Relaxed structures from a DFT study of an adlayer of acac on Al/Ir-terminated IrAl(110)

They can include metastable forms and reference structures, such as a clean host or a free molecule. Learned potentials proposed many of the starting structures, and made any amorphous part.

A slab (Al56C10H14Ir56O4), relaxed in rev-vdW-DF2 with the first 56 atoms held:
140
Lattice="14.7277 0 0 -4.9092 12.1497 0 0 0 27.5" pbc="T T F"
Al 3.682 0 6
Al 11.046 0 6
Ir 1.227 0.868 6
Ir 8.591 0.868 6
Al 6.137 1.736 6
Al 13.5 1.736 6
Ir 3.682 2.603 6
Ir 11.046 2.603 6
Al 1.227 3.471 6
Al 8.591 3.471 6
Ir -1.227 4.339 6
Ir 6.137 4.339 6
Al 3.682 5.207 6
Al 11.046 5.207 6
Ir 1.227 6.075 6
Ir 8.591 6.075 6
Al -1.227 6.943 6
Al 6.137 6.943 6
Ir 3.682 7.811 6
Ir 11.046 7.811 6
Al 1.227 8.678 6
Al 8.591 8.678 6
Ir -1.227 9.546 6
Ir 6.137 9.546 6
Al -3.682 10.414 6
Al 3.682 10.414 6
Ir 1.227 11.282 6
Ir 8.591 11.282 6
Al 0 0 8.126
Al 7.364 0 8.126
Ir 4.909 0.868 8.126
Ir 12.273 0.868 8.126
Al 2.455 1.736 8.126
Al 9.819 1.736 8.126
Ir 0 2.603 8.126
Ir 7.364 2.603 8.126
Al 4.909 3.471 8.126
Al 12.273 3.471 8.126
Ir 2.455 4.339 8.126
Ir 9.819 4.339 8.126
Al 0 5.207 8.126
Al 7.364 5.207 8.126
Ir -2.455 6.075 8.126
Ir 4.909 6.075 8.126
Al 2.455 6.943 8.126
Al 9.819 6.943 8.126
Ir 0 7.811 8.126
Ir 7.364 7.811 8.126
Al -2.455 8.678 8.126
Al 4.909 8.678 8.126
Ir 2.455 9.546 8.126
Ir 9.819 9.546 8.126
Al 0 10.414 8.126
Al 7.364 10.414 8.126
Ir -2.455 11.282 8.126
Ir 4.909 11.282 8.126
Al 11.023 0.004 10.25
Ir 1.213 0.885 10.174
Ir 8.57 0.878 10.188
Al 13.495 1.748 10.226
Ir 3.681 2.601 10.189
Ir 11.023 2.626 10.167
Al 8.569 3.477 10.237
Ir 6.126 4.344 10.195
Ir -1.248 4.375 10.219
Al 3.677 5.214 10.234
Ir 1.239 6.079 10.155
Ir 8.579 6.112 10.244
Ir 3.696 7.821 10.207
Ir 11.069 7.8 10.189
Ir 6.151 9.532 10.217
Al -3.68 10.432 10.235
Al 3.671 10.418 10.248
Ir 1.216 11.276 10.202
Al 3.68 0.001 10.251
Al 6.121 1.73 10.275
Al 1.214 3.493 10.282
Al 11.039 5.233 10.303
Al -1.204 6.944 10.274
Al 6.141 6.955 10.298
Al 1.24 8.682 10.276
Al 8.579 8.668 10.274
Ir -1.219 9.553 10.274
Ir 8.581 11.286 10.256
Ir 12.183 1.025 12.216
Ir 9.76 4.298 12.248
Ir -2.593 11.453 12.236
Ir 4.873 0.823 12.276
Ir -0.049 2.564 12.258
Ir 7.351 2.618 12.273
Ir 2.51 4.343 12.261
Ir 4.889 6.051 12.266
Ir 0.142 7.609 12.295
Ir 9.897 9.4 12.254
Ir 2.45 9.586 12.278
Ir 4.855 11.292 12.25
Al 12.248 3.543 12.439
Al 7.335 5.228 12.443
Ir -2.329 6.117 12.393
Ir 7.418 7.893 12.427
Al 7.318 0.022 12.532
Al 9.748 1.717 12.533
Al 2.427 1.81 12.512
Al 4.917 3.43 12.519
Al 2.511 6.937 12.514
Al 4.917 8.681 12.484
Al -2.464 8.767 12.456
Al 7.259 10.548 12.502
Al -0.077 10.321 12.613
Al 9.664 12.094 12.644
Al 9.959 6.856 12.743
Al 0.171 5.082 12.91
O -1.324 9.392 13.858
O 8.491 11.048 13.899
C -0.689 8.072 14.175
C 9.134 9.756 14.198
C -1.826 7.087 14.376
C 8.022 8.76 14.407
O 9.518 6.861 14.513
O -0.371 5.166 14.644
C 8.275 7.366 14.63
C -1.591 5.705 14.7
H -2.715 7.504 14.873
H 7.156 9.161 14.954
H 0.979 8.985 15.213
H -3.85 10.624 15.16
H 7.389 5.504 15.288
H 12.185 3.891 15.376
C 0.197 8.234 15.395
C 10.069 9.913 15.38
H 11.136 5.353 15.477
C 7.368 6.576 15.538
H 6.332 6.935 15.508
C 12.16 4.971 15.579
H 0.681 7.279 15.641
H 10.519 8.945 15.64
H -0.414 8.556 16.258
H 9.497 10.28 16.253
H 12.496 5.107 16.624
H 7.758 6.673 16.568

A slab (Al56C10H14Ir56O4), relaxed in rev-vdW-DF2 with the first 56 atoms held:
140
Lattice="14.7277 0 0 -4.9092 12.1497 0 0 0 27.5" pbc="T T F"
Al 3.682 0 6
Al 11.046 0 6
Ir 1.227 0.868 6
Ir 8.591 0.868 6
Al 6.137 1.736 6
Al 13.5 1.736 6
Ir 3.682 2.603 6
Ir 11.046 2.603 6
Al 1.227 3.471 6
Al 8.591 3.471 6
Ir -1.227 4.339 6
Ir 6.137 4.339 6
Al 3.682 5.207 6
Al 11.046 5.207 6
Ir 1.227 6.075 6
Ir 8.591 6.075 6
Al -1.227 6.943 6
Al 6.137 6.943 6
Ir 3.682 7.811 6
Ir 11.046 7.811 6
Al 1.227 8.678 6
Al 8.591 8.678 6
Ir -1.227 9.546 6
Ir 6.137 9.546 6
Al -3.682 10.414 6
Al 3.682 10.414 6
Ir 1.227 11.282 6
Ir 8.591 11.282 6
Al 0 0 8.126
Al 7.364 0 8.126
Ir 4.909 0.868 8.126
Ir 12.273 0.868 8.126
Al 2.455 1.736 8.126
Al 9.819 1.736 8.126
Ir 0 2.603 8.126
Ir 7.364 2.603 8.126
Al 4.909 3.471 8.126
Al 12.273 3.471 8.126
Ir 2.455 4.339 8.126
Ir 9.819 4.339 8.126
Al 0 5.207 8.126
Al 7.364 5.207 8.126
Ir -2.455 6.075 8.126
Ir 4.909 6.075 8.126
Al 2.455 6.943 8.126
Al 9.819 6.943 8.126
Ir 0 7.811 8.126
Ir 7.364 7.811 8.126
Al -2.455 8.678 8.126
Al 4.909 8.678 8.126
Ir 2.455 9.546 8.126
Ir 9.819 9.546 8.126
Al 0 10.414 8.126
Al 7.364 10.414 8.126
Ir -2.455 11.282 8.126
Ir 4.909 11.282 8.126
Al 3.692 -0.001 10.239
Ir 1.219 0.891 10.169
Ir 8.578 0.867 10.191
Al 13.494 1.748 10.228
Ir 3.686 2.597 10.187
Ir 11.028 2.613 10.175
Al 8.573 3.462 10.238
Ir 6.129 4.333 10.19
Ir -1.25 4.373 10.206
Al 3.676 5.21 10.234
Ir 1.24 6.084 10.154
Ir 8.586 6.097 10.247
Ir 3.696 7.818 10.205
Ir 6.149 9.525 10.218
Al -3.657 10.434 10.226
Ir 8.616 11.242 10.245
Ir 1.22 11.269 10.201
Al 11.037 0.001 10.257
Al 6.126 1.721 10.276
Al 1.223 3.503 10.269
Al 11.047 5.225 10.303
Al -1.202 6.941 10.28
Al 6.131 6.938 10.281
Ir 11.047 7.821 10.25
Al 8.562 8.65 10.27
Al 1.241 8.68 10.277
Ir -1.217 9.543 10.274
Al 3.673 10.413 10.253
Ir 12.251 0.944 12.229
Ir -0.027 2.629 12.243
Ir 9.78 4.261 12.245
Ir -2.553 11.439 12.218
Ir 4.878 0.809 12.277
Ir 7.357 2.594 12.274
Ir 2.515 4.339 12.26
Ir 4.887 6.038 12.26
Ir 0.14 7.608 12.306
Ir 9.826 9.438 12.293
Ir 2.45 9.574 12.282
Ir 4.859 11.283 12.261
Al 12.265 3.502 12.441
Al 7.324 5.186 12.411
Ir -2.316 6.094 12.385
Ir 7.384 7.843 12.402
Al 7.321 0.005 12.534
Al -0.036 0.09 12.484
Al 9.791 1.696 12.524
Al 2.445 1.81 12.509
Al 4.919 3.415 12.522
Al 2.508 6.927 12.512
Al 4.907 8.665 12.484
Al -2.483 8.773 12.457
Al 7.242 10.507 12.489
Al -0.079 10.298 12.628
Al 9.971 6.84 12.654
Al 0.192 5.105 12.947
O 8.692 10.623 13.795
O -1.357 9.355 13.879
C -0.708 8.045 14.187
C 9.139 9.406 14.324
O 9.532 6.615 14.435
C -1.836 7.046 14.382
C 7.996 8.443 14.453
O -0.345 5.166 14.685
C -1.574 5.676 14.728
C 8.294 7.063 14.65
H -2.729 7.454 14.877
H 7.145 8.833 15.03
H 7.47 5.136 15.189
H 0.94 8.984 15.234
H -3.818 10.241 15.242
H 12.248 3.836 15.384
C 0.175 8.214 15.409
H 11.151 5.263 15.466
C 7.422 6.19 15.505
H 6.377 6.526 15.509
C 10.075 9.571 15.491
C 12.183 4.915 15.588
H 0.68 7.268 15.646
H 10.476 8.595 15.795
H -0.443 8.515 16.276
H 9.516 9.994 16.345
H 7.822 6.23 16.535
H 12.495 5.058 16.639

A slab (Al56C15H21Ir56O6), relaxed in rev-vdW-DF2 with the first 56 atoms held:
154
Lattice="14.7277 0 0 -4.9092 12.1497 0 0 0 27.5" pbc="T T F"
Al 3.682 0 6
Al 11.046 0 6
Ir 1.227 0.868 6
Ir 8.591 0.868 6
Al 6.137 1.736 6
Al 13.5 1.736 6
Ir 3.682 2.603 6
Ir 11.046 2.603 6
Al 1.227 3.471 6
Al 8.591 3.471 6
Ir -1.227 4.339 6
Ir 6.137 4.339 6
Al 3.682 5.207 6
Al 11.046 5.207 6
Ir 1.227 6.075 6
Ir 8.591 6.075 6
Al -1.227 6.943 6
Al 6.137 6.943 6
Ir 3.682 7.811 6
Ir 11.046 7.811 6
Al 1.227 8.678 6
Al 8.591 8.678 6
Ir -1.227 9.546 6
Ir 6.137 9.546 6
Al -3.682 10.414 6
Al 3.682 10.414 6
Ir 1.227 11.282 6
Ir 8.591 11.282 6
Al 0 0 8.126
Al 7.364 0 8.126
Ir 4.909 0.868 8.126
Ir 12.273 0.868 8.126
Al 2.455 1.736 8.126
Al 9.819 1.736 8.126
Ir 0 2.603 8.126
Ir 7.364 2.603 8.126
Al 4.909 3.471 8.126
Al 12.273 3.471 8.126
Ir 2.455 4.339 8.126
Ir 9.819 4.339 8.126
Al 0 5.207 8.126
Al 7.364 5.207 8.126
Ir -2.455 6.075 8.126
Ir 4.909 6.075 8.126
Al 2.455 6.943 8.126
Al 9.819 6.943 8.126
Ir 0 7.811 8.126
Ir 7.364 7.811 8.126
Al -2.455 8.678 8.126
Al 4.909 8.678 8.126
Ir 2.455 9.546 8.126
Ir 9.819 9.546 8.126
Al 0 10.414 8.126
Al 7.364 10.414 8.126
Ir -2.455 11.282 8.126
Ir 4.909 11.282 8.126
Ir 8.589 0.868 10.146
Ir 1.244 0.883 10.178
Al 13.507 1.735 10.229
Ir 3.717 2.598 10.202
Ir 11.05 2.595 10.176
Al 8.584 3.468 10.242
Ir -1.244 4.368 10.22
Al 3.671 5.219 10.223
Ir 1.22 6.09 10.15
Al 6.143 6.947 10.236
Ir 3.67 7.833 10.179
Ir 11.032 7.809 10.231
Al 1.212 8.688 10.25
Ir 6.128 9.549 10.151
Al 3.662 10.432 10.248
Ir 1.181 11.31 10.246
Ir 8.611 11.251 10.22
Al 3.7 0.019 10.279
Al 6.158 1.726 10.315
Al 1.225 3.493 10.252
Ir 6.153 4.348 10.274
Al 11.057 5.216 10.27
Ir 8.587 6.066 10.287
Al -1.225 6.936 10.286
Al 8.557 8.678 10.299
Ir -1.252 9.548 10.273
Al -3.701 10.409 10.276
Al 6.136 12.134 10.251
Ir 12.298 0.868 12.237
Ir -0.005 2.6 12.242
Ir 9.912 4.17 12.228
Ir 2.466 4.359 12.232
Ir 4.817 6.227 12.209
Ir 4.881 11.282 12.249
Ir -2.545 11.453 12.246
Ir 7.532 2.419 12.305
Ir 0.104 7.62 12.297
Ir 7.182 7.993 12.304
Ir 2.395 9.581 12.25
Ir 4.953 0.944 12.445
Ir -2.384 6.108 12.404
Al 9.873 6.81 12.443
Al -2.551 8.782 12.44
Ir 9.719 9.491 12.407
Al 14.671 0.006 12.457
Al 9.884 1.635 12.524
Al 2.469 1.827 12.481
Al 12.336 3.455 12.459
Al 4.891 3.603 12.458
Al 2.449 6.948 12.502
Al 4.818 8.763 12.517
Al -0.096 10.322 12.56
Al 7.371 5.243 12.674
Al 0.129 5.097 12.942
Al 7.207 10.523 12.936
Al 2.538 12.056 12.946
O 6.11 4.277 13.811
O 8.68 6.178 13.821
O -1.386 9.396 13.833
C 6.708 2.936 14.167
C 8.046 7.507 14.162
C -0.747 8.079 14.166
C 9.204 8.466 14.348
C 5.523 2.017 14.372
C -1.889 7.106 14.36
C 9.011 9.867 14.634
O 7.778 10.412 14.649
O 6.867 0.01 14.661
C 5.658 0.613 14.67
O -0.439 5.183 14.662
C -1.675 5.713 14.657
H 4.667 2.499 14.87
H -2.758 7.539 14.882
H 10.064 8.023 14.877
H 8.393 3.802 15.222
H 6.396 6.604 15.245
H 0.928 8.977 15.213
H 12.076 3.905 15.335
H 10.002 11.659 15.33
C 7.576 3.088 15.4
H 11.037 5.365 15.405
C 7.193 7.344 15.404
C 0.132 8.239 15.39
H -3.698 10.191 15.392
H -0.383 11.065 15.414
H 3.676 0.478 15.549
C 12.061 4.988 15.533
C 10.008 10.575 15.521
H 0.599 7.276 15.638
C -0.253 12.136 15.61
H 8.008 2.113 15.668
H 6.736 8.308 15.665
H 6.968 3.452 16.249
H 7.822 7.008 16.25
H -0.478 8.566 16.253
H 5.051 0.094 16.637
H 12.373 5.128 16.583
H 9.691 10.43 16.569

A slab (Al56C15H21Ir56O6), relaxed in rev-vdW-DF2 with the first 56 atoms held:
154
Lattice="14.7277 0 0 -4.9092 12.1497 0 0 0 27.5" pbc="T T F"
Al 3.682 0 6
Al 11.046 0 6
Ir 1.227 0.868 6
Ir 8.591 0.868 6
Al 6.137 1.736 6
Al 13.5 1.736 6
Ir 3.682 2.603 6
Ir 11.046 2.603 6
Al 1.227 3.471 6
Al 8.591 3.471 6
Ir -1.227 4.339 6
Ir 6.137 4.339 6
Al 3.682 5.207 6
Al 11.046 5.207 6
Ir 1.227 6.075 6
Ir 8.591 6.075 6
Al -1.227 6.943 6
Al 6.137 6.943 6
Ir 3.682 7.811 6
Ir 11.046 7.811 6
Al 1.227 8.678 6
Al 8.591 8.678 6
Ir -1.227 9.546 6
Ir 6.137 9.546 6
Al -3.682 10.414 6
Al 3.682 10.414 6
Ir 1.227 11.282 6
Ir 8.591 11.282 6
Al 0 0 8.126
Al 7.364 0 8.126
Ir 4.909 0.868 8.126
Ir 12.273 0.868 8.126
Al 2.455 1.736 8.126
Al 9.819 1.736 8.126
Ir 0 2.603 8.126
Ir 7.364 2.603 8.126
Al 4.909 3.471 8.126
Al 12.273 3.471 8.126
Ir 2.455 4.339 8.126
Ir 9.819 4.339 8.126
Al 0 5.207 8.126
Al 7.364 5.207 8.126
Ir -2.455 6.075 8.126
Ir 4.909 6.075 8.126
Al 2.455 6.943 8.126
Al 9.819 6.943 8.126
Ir 0 7.811 8.126
Ir 7.364 7.811 8.126
Al -2.455 8.678 8.126
Al 4.909 8.678 8.126
Ir 2.455 9.546 8.126
Ir 9.819 9.546 8.126
Al 0 10.414 8.126
Al 7.364 10.414 8.126
Ir -2.455 11.282 8.126
Ir 4.909 11.282 8.126
Ir 11.049 7.816 10.14
Al 11.027 0.013 10.221
Ir 8.551 0.912 10.231
Al 13.474 1.724 10.228
Ir 3.672 2.6 10.242
Ir 11.032 2.626 10.181
Al 8.601 3.495 10.245
Ir -1.209 4.316 10.22
Al 11.033 5.225 10.236
Ir 1.249 6.05 10.226
Ir 8.561 6.112 10.211
Ir 3.702 7.822 10.179
Al 1.235 8.679 10.219
Ir -1.225 9.538 10.176
Ir 6.169 9.533 10.2
Al -3.694 10.404 10.241
Al 3.679 10.432 10.247
Ir 1.21 11.306 10.22
Ir 1.181 0.905 10.269
Al 6.102 1.712 10.278
Al 1.249 3.498 10.271
Ir 6.151 4.294 10.261
Al 3.694 5.215 10.267
Al -1.228 6.929 10.25
Al 6.153 6.962 10.264
Al 8.615 8.672 10.309
Ir 8.591 11.283 10.265
Al -1.252 12.14 10.26
Ir 12.178 1.014 12.216
Ir 9.785 4.378 12.246
Ir 12.222 6.069 12.238
Ir 4.925 6.153 12.244
Ir 0.027 7.831 12.224
Ir 2.452 9.524 12.229
Ir -2.475 11.197 12.234
Ir 4.924 11.306 12.223
Ir 7.335 2.476 12.346
Ir -0.045 2.751 12.305
Ir 9.968 9.32 12.321
Ir 4.928 0.852 12.38
Ir 2.406 4.325 12.402
Al 7.404 5.298 12.41
Al 2.47 6.954 12.406
Ir 7.425 7.903 12.44
Al -0.007 10.393 12.402
Al 2.51 1.627 12.457
Al 9.775 1.768 12.491
Al 4.799 3.549 12.475
Al 12.23 3.538 12.5
Al -2.394 8.602 12.5
Al 4.922 8.733 12.465
Al 7.303 10.519 12.469
Al 9.748 11.962 12.554
Al -0.166 5.315 12.793
Al 2.574 12.049 12.792
Al 9.934 6.843 13.02
O 1.088 1.518 13.803
O 8.51 11.169 13.829
O 6.124 3.591 13.882
C 9.125 9.83 14.182
C 0.665 2.747 14.322
C 6.584 2.377 14.368
C 7.948 8.902 14.392
C 5.465 1.379 14.477
C 1.829 3.687 14.456
O 0.333 5.542 14.562
O 2.13 11.757 14.589
C 1.554 5.064 14.728
O 9.33 6.935 14.728
C 8.113 7.507 14.705
C 5.818 0.032 14.796
H 7.084 9.373 14.887
H 4.593 1.764 15.027
H 2.676 3.264 15.017
H 13.649 1.867 15.232
H -3.939 10.738 15.227
H 8.287 3.311 15.297
H 2.452 6.952 15.274
H 0.082 10.246 15.276
H 7.038 5.75 15.372
C 9.989 10.006 15.415
C 7.549 2.527 15.518
C -0.306 2.613 15.467
H 3.52 5.527 15.52
H 6.095 7.267 15.478
C 2.485 5.892 15.567
C 7.095 6.826 15.587
C 0.008 11.295 15.604
H -1.039 11.624 15.571
H 8.071 1.581 15.711
H -0.782 3.579 15.678
H 10.449 9.046 15.687
H 9.371 10.358 16.263
H 0.239 2.286 16.372
H 6.988 2.808 16.429
H 2.126 5.837 16.61
H 7.432 6.939 16.634
H 0.366 11.324 16.649

A slab (Al56C15H21Ir56O6), relaxed in rev-vdW-DF2 with the first 56 atoms held:
154
Lattice="14.7277 0 0 -4.9092 12.1497 0 0 0 27.5" pbc="T T F"
Al 3.682 0 6
Al 11.046 0 6
Ir 1.227 0.868 6
Ir 8.591 0.868 6
Al 6.137 1.736 6
Al 13.5 1.736 6
Ir 3.682 2.603 6
Ir 11.046 2.603 6
Al 1.227 3.471 6
Al 8.591 3.471 6
Ir -1.227 4.339 6
Ir 6.137 4.339 6
Al 3.682 5.207 6
Al 11.046 5.207 6
Ir 1.227 6.075 6
Ir 8.591 6.075 6
Al -1.227 6.943 6
Al 6.137 6.943 6
Ir 3.682 7.811 6
Ir 11.046 7.811 6
Al 1.227 8.678 6
Al 8.591 8.678 6
Ir -1.227 9.546 6
Ir 6.137 9.546 6
Al -3.682 10.414 6
Al 3.682 10.414 6
Ir 1.227 11.282 6
Ir 8.591 11.282 6
Al 0 0 8.126
Al 7.364 0 8.126
Ir 4.909 0.868 8.126
Ir 12.273 0.868 8.126
Al 2.455 1.736 8.126
Al 9.819 1.736 8.126
Ir 0 2.603 8.126
Ir 7.364 2.603 8.126
Al 4.909 3.471 8.126
Al 12.273 3.471 8.126
Ir 2.455 4.339 8.126
Ir 9.819 4.339 8.126
Al 0 5.207 8.126
Al 7.364 5.207 8.126
Ir -2.455 6.075 8.126
Ir 4.909 6.075 8.126
Al 2.455 6.943 8.126
Al 9.819 6.943 8.126
Ir 0 7.811 8.126
Ir 7.364 7.811 8.126
Al -2.455 8.678 8.126
Al 4.909 8.678 8.126
Ir 2.455 9.546 8.126
Ir 9.819 9.546 8.126
Al 0 10.414 8.126
Al 7.364 10.414 8.126
Ir -2.455 11.282 8.126
Ir 4.909 11.282 8.126
Ir 8.596 0.866 10.146
Ir 1.253 0.866 10.182
Al 13.512 1.714 10.225
Ir 3.723 2.59 10.199
Ir 11.056 2.579 10.171
Al 1.232 3.477 10.25
Al 8.581 3.463 10.239
Ir -1.231 4.348 10.216
Al 3.672 5.217 10.221
Al 11.042 5.193 10.248
Ir 1.189 6.111 10.233
Al 6.14 6.945 10.246
Ir 3.666 7.826 10.18
Ir 11.027 7.802 10.237
Al 1.238 8.701 10.241
Ir 6.133 9.538 10.15
Al 3.676 10.429 10.242
Ir 8.625 11.235 10.224
Ir 1.2 11.324 10.217
Al 6.144 12.121 10.25
Al 3.699 0.018 10.269
Al 6.172 1.742 10.312
Ir 6.15 4.355 10.272
Ir 8.584 6.062 10.286
Al -1.262 6.915 10.273
Al 8.56 8.671 10.307
Ir -1.214 9.501 10.261
Al -3.683 10.4 10.285
Ir 12.316 0.83 12.236
Ir 0.014 2.545 12.231
Ir 9.906 4.15 12.217
Ir 2.482 4.349 12.222
Ir 4.797 6.224 12.219
Ir 2.412 9.579 12.244
Ir 4.894 11.264 12.25
Ir 7.546 2.424 12.313
Ir -0.024 7.673 12.34
Ir 7.193 7.978 12.312
Ir -2.444 11.347 12.252
Ir 4.985 0.988 12.442
Al 12.321 3.399 12.412
Ir -2.419 6.025 12.358
Ir 9.728 9.461 12.436
Al 0.035 10.516 12.411
Al 9.818 12.109 12.445
Al 9.896 1.616 12.522
Al 2.484 1.778 12.463
Al 4.906 3.611 12.461
Al 9.872 6.782 12.451
Al 2.408 6.969 12.491
Al -2.57 8.733 12.461
Al 4.833 8.752 12.527
Al 7.375 5.24 12.68
Al 0.125 5.085 12.78
Al 7.213 10.5 12.951
Al 2.594 12.074 12.966
O 6.113 4.279 13.82
O 8.692 6.159 13.84
O -1.246 8.785 13.865
C 6.718 2.94 14.176
C 8.052 7.486 14.173
C 5.54 2.009 14.383
C -0.793 7.573 14.358
C 9.205 8.449 14.371
C -1.909 6.574 14.458
O -0.326 4.804 14.572
O 6.915 0.027 14.676
C 5.699 0.607 14.674
C 9.008 9.849 14.655
O 7.774 10.392 14.667
C -1.553 5.226 14.772
H 4.679 2.478 14.885
H 10.066 8.007 14.899
H -2.784 6.953 15.007
H 8.39 3.825 15.234
H 6.4 6.574 15.246
H 12.361 3.289 15.272
H 0.906 8.505 15.302
C 7.582 3.101 15.411
C 7.192 7.318 15.41
H -3.712 10.168 15.441
H -0.277 11.003 15.36
H 9.998 11.64 15.354
H 3.693 0.37 15.486
H 11.226 4.665 15.537
C 0.166 7.721 15.514
C 12.274 4.342 15.583
C 9.995 10.558 15.553
C -0.215 12.078 15.576
H 8.025 2.132 15.68
H 0.686 6.775 15.71
H 6.727 8.28 15.669
H 6.968 3.459 16.258
H 7.817 6.986 16.261
H -0.402 8 16.421
H 5.05 0.039 16.616
H 12.623 4.39 16.63
H 9.661 10.42 16.597

A slab (Al56C15H21Ir56O6), relaxed in rev-vdW-DF2 with the first 56 atoms held:
154
Lattice="14.7277 0 0 -4.9092 12.1497 0 0 0 27.5" pbc="T T F"
Al 3.682 0 6
Al 11.046 0 6
Ir 1.227 0.868 6
Ir 8.591 0.868 6
Al 6.137 1.736 6
Al 13.5 1.736 6
Ir 3.682 2.603 6
Ir 11.046 2.603 6
Al 1.227 3.471 6
Al 8.591 3.471 6
Ir -1.227 4.339 6
Ir 6.137 4.339 6
Al 3.682 5.207 6
Al 11.046 5.207 6
Ir 1.227 6.075 6
Ir 8.591 6.075 6
Al -1.227 6.943 6
Al 6.137 6.943 6
Ir 3.682 7.811 6
Ir 11.046 7.811 6
Al 1.227 8.678 6
Al 8.591 8.678 6
Ir -1.227 9.546 6
Ir 6.137 9.546 6
Al -3.682 10.414 6
Al 3.682 10.414 6
Ir 1.227 11.282 6
Ir 8.591 11.282 6
Al 0 0 8.126
Al 7.364 0 8.126
Ir 4.909 0.868 8.126
Ir 12.273 0.868 8.126
Al 2.455 1.736 8.126
Al 9.819 1.736 8.126
Ir 0 2.603 8.126
Ir 7.364 2.603 8.126
Al 4.909 3.471 8.126
Al 12.273 3.471 8.126
Ir 2.455 4.339 8.126
Ir 9.819 4.339 8.126
Al 0 5.207 8.126
Al 7.364 5.207 8.126
Ir -2.455 6.075 8.126
Ir 4.909 6.075 8.126
Al 2.455 6.943 8.126
Al 9.819 6.943 8.126
Ir 0 7.811 8.126
Ir 7.364 7.811 8.126
Al -2.455 8.678 8.126
Al 4.909 8.678 8.126
Ir 2.455 9.546 8.126
Ir 9.819 9.546 8.126
Al 0 10.414 8.126
Al 7.364 10.414 8.126
Ir -2.455 11.282 8.126
Ir 4.909 11.282 8.126
Ir 8.593 0.866 10.146
Ir 1.252 0.871 10.184
Al 13.512 1.728 10.227
Ir 3.719 2.596 10.2
Ir 11.054 2.587 10.173
Al 1.229 3.485 10.25
Al 8.581 3.466 10.239
Ir -1.231 4.361 10.206
Al 3.671 5.221 10.219
Ir 1.205 6.104 10.186
Al 6.134 6.947 10.246
Ir 3.661 7.83 10.178
Ir 11.032 7.804 10.241
Ir 6.13 9.544 10.15
Al 3.671 10.429 10.243
Ir 8.617 11.249 10.212
Ir 1.196 11.318 10.229
Al 3.703 0.023 10.271
Al 6.166 1.737 10.313
Ir 6.15 4.353 10.273
Al 11.047 5.202 10.252
Ir 8.58 6.065 10.287
Al -1.229 6.94 10.306
Al 1.207 8.688 10.256
Al 8.552 8.671 10.292
Ir -1.253 9.533 10.256
Al -3.695 10.403 10.292
Al 6.143 12.129 10.251
Ir 12.314 0.853 12.239
Ir 0.004 2.577 12.235
Ir 9.906 4.157 12.219
Ir 2.474 4.365 12.219
Ir 4.785 6.232 12.216
Ir 2.414 9.569 12.247
Ir 4.894 11.273 12.247
Ir 7.542 2.423 12.308
Ir 7.181 7.986 12.31
Ir -2.459 11.387 12.252
Ir 4.974 0.974 12.44
Al 12.33 3.432 12.44
Ir -2.405 6.031 12.353
Al 9.884 6.799 12.439
Ir -0.031 7.726 12.38
Ir 9.686 9.5 12.388
Al 0.003 10.43 12.422
Al 9.805 12.134 12.447
Al 9.895 1.627 12.522
Al 2.476 1.802 12.468
Al 4.899 3.611 12.457
Al 2.377 6.974 12.51
Al -2.583 8.772 12.537
Al 4.826 8.757 12.53
Al 7.37 5.259 12.672
Al 0.127 5.136 12.814
Al 2.569 12.066 12.941
Al 7.217 10.52 12.957
O 6.118 4.282 13.808
O 8.701 6.178 13.819
C 6.715 2.941 14.169
C 8.066 7.505 14.163
O -1.917 8.952 14.219
C -1.054 7.846 14.337
C 9.217 8.474 14.345
C 5.534 2.017 14.374
C -1.964 6.63 14.453
O -0.24 4.973 14.627
O 6.89 0.016 14.65
C 5.676 0.609 14.653
C 9.005 9.864 14.66
O 7.77 10.396 14.677
C -1.478 5.339 14.83
H 10.101 8.047 14.847
H 4.676 2.49 14.877
H 11.825 6.883 14.968
H 8.396 3.816 15.224
H 6.431 6.582 15.254
H 0.554 8.91 15.336
H -0.367 11.032 15.327
H 9.986 11.664 15.339
C 7.581 3.099 15.403
H 12.567 3.368 15.378
C 7.22 7.332 15.409
H -3.7 10.195 15.389
H 3.682 0.435 15.503
C -0.079 8.027 15.492
C 10.009 10.581 15.528
H 11.346 4.675 15.631
H 0.569 7.149 15.609
C -0.244 12.098 15.56
H 8.016 2.126 15.673
C 12.413 4.419 15.67
H 6.752 8.29 15.674
H 6.97 3.462 16.25
H 7.857 7.003 16.252
H -0.662 8.168 16.423
H 5.046 0.021 16.595
H 9.703 10.433 16.58
H 12.767 4.512 16.712
